Relaxed surfaces of CuBS2 (I-42d)

Miller indices refer to the conventional cell with roughly a = 5.0 Å, c = 8.9 Å. A slab's termination, or an adsorbate's site, needn't be the most stable one. Unless it was free, the lattice is the bulk crystal's, which may come from another functional.

A (110) slab (6 B, 6 Cu and 12 S atoms), relaxed in r2SCAN+rVV10:
24
Lattice="5.7185 0 0 -1.3941 5.546 0 0 0 23.2995" pbc="T T F"
S 2.61 4.898 6.746
S -0.052 1.924 7.422
Cu 1.975 2.943 7.566
B 5.321 0.057 7.729
Cu 1.713 5.484 8.743
S -0.52 4.734 8.808
B -0.666 2.8 9.021
S 3.214 2.188 9.25
S 0.342 2.215 10.601
B 2.2 2.746 10.81
Cu -1.354 5.538 10.766
S 2.27 4.69 10.9
S 2.968 1.917 12.4
Cu -0.657 2.765 12.534
B 1.503 5.519 12.489
S -0.355 4.988 12.699
S 2.517 4.961 14.049
B 0.031 0.027 14.279
S 0.177 1.961 14.492
Cu 2.41 2.711 14.557
B 4.624 2.83 15.571
Cu 2.672 0.17 15.733
S -0.749 4.697 15.877
S 3.307 2.125 16.554

A (102) slab (14 B, 14 Cu and 28 S atoms), relaxed in r2SCAN+rVV10:
56
Lattice="4.9728 0 0 0 13.4262 0 0 0 24.512" pbc="T T F"
S 3.865 2.002 6.816
S 4.075 5.029 7.092
S 3.36 11.688 7.142
Cu 4.612 0.056 7.538
S 3.714 8.044 7.456
Cu 4.725 10.024 7.612
B 4.65 3.35 7.666
B 4.733 6.567 7.903
Cu 2.65 1.479 8.731
Cu 2.613 4.777 8.844
S 1.35 6.643 8.778
B 2.585 11.582 8.831
B 2.487 8.265 8.941
S 1.527 9.888 8.873
S 1.019 3.169 8.954
S 1.288 13.071 9.036
S 3.758 11.628 10.416
Cu 0.01 6.368 10.533
Cu 0.028 9.759 10.54
S 4.028 1.343 10.566
B 0.073 2.981 10.644
S 3.492 8.072 10.598
B 0.062 13.091 10.558
S 3.772 4.476 10.768
S 1.287 3.029 12.131
Cu 2.545 1.16 12.246
B 2.504 4.526 12.255
S 1.51 6.222 12.256
B 2.504 7.918 12.257
Cu 2.545 11.285 12.266
S 1.023 12.936 12.256
S 1.287 9.416 12.381
S 3.772 7.969 13.744
S 3.492 4.373 13.914
B 0.073 9.464 13.868
S 4.028 11.102 13.946
Cu 0.028 2.686 13.972
Cu 0.01 6.077 13.979
B 0.062 12.78 13.954
S 3.758 0.817 14.096
S 1.288 12.8 15.476
S 1.527 2.557 15.639
B 2.487 4.18 15.571
S 1.019 9.275 15.558
B 2.585 0.863 15.681
S 1.35 5.801 15.734
Cu 2.613 7.667 15.668
Cu 2.65 10.965 15.781
B 4.733 5.878 16.609
B 4.65 9.095 16.846
Cu 4.725 2.421 16.9
Cu 4.612 12.389 16.974
S 3.714 4.401 17.056
S 3.36 0.756 17.369
S 4.075 7.416 17.42
S 3.865 10.443 17.696

A (001) slab (6 B, 6 Cu and 12 S atoms), relaxed in r2SCAN+rVV10:
24
Lattice="4.9728 0 0 0 4.9728 0 0 0 27.6689" pbc="T T F"
S 1.929 1.121 6.828
Cu 0.571 2.124 8.253
B 2.264 0.43 8.39
S 3.824 1.037 9.297
S 1.235 4.045 9.284
Cu 2.476 2.5 10.388
B 4.953 4.952 10.478
S 0.995 1.235 11.581
S 3.971 3.721 11.581
B 0.002 2.479 12.703
Cu 2.486 4.97 12.719
S 3.73 1.5 13.834
S 1.243 3.465 13.834
Cu 0.001 4.97 14.95
B 2.484 2.479 14.966
S 1.492 1.235 16.088
S 3.488 3.721 16.088
B 2.506 4.952 17.191
Cu 0.01 2.5 17.281
S 3.635 1.037 18.372
S 1.251 4.045 18.385
B 0.223 0.43 19.279
Cu 1.916 2.124 19.416
S 0.557 1.121 20.841

A (110) slab (10 B, 10 Cu and 20 S atoms), relaxed in r2SCAN+rVV10 with the first 16 atoms held:
40
Lattice="5.7185 0 0 -1.3941 5.546 0 0 0 30.3321" pbc="T T F"
S 2.938 1.934 12.344
B 2.859 0 12.529
Cu -0.697 2.773 12.529
S -0.392 4.998 12.713
S 2.468 4.998 14.103
B 0 0 14.287
Cu 2.162 2.773 14.287
S 0.079 1.934 14.471
S -0.618 4.707 15.861
Cu 2.859 0 16.045
B -0.697 2.773 16.045
S 3.165 2.225 16.229
S 0.305 2.225 17.619
Cu 0 0 17.803
B 2.162 2.773 17.803
S 2.241 4.707 17.988
S 2.563 4.933 6.747
S -0.094 1.95 7.413
Cu 1.926 2.975 7.547
B 5.281 0.084 7.726
S -0.564 4.758 8.811
Cu 1.672 5.504 8.758
B 5.004 2.823 9.011
S 3.165 2.214 9.223
S 0.293 2.236 10.588
Cu 5.715 0.013 10.777
B 2.15 2.762 10.78
S 2.23 4.706 10.926
S 2.927 1.933 19.406
Cu 5.018 2.786 19.555
B 1.453 5.535 19.552
S -0.404 5.009 19.744
S 2.467 4.987 21.109
B 5.701 0.05 21.321
S 0.133 1.985 21.522
Cu 2.369 2.731 21.574
B 4.584 2.857 22.606
Cu 2.623 0.202 22.785
S -0.791 4.722 22.919
S 3.26 2.16 23.585
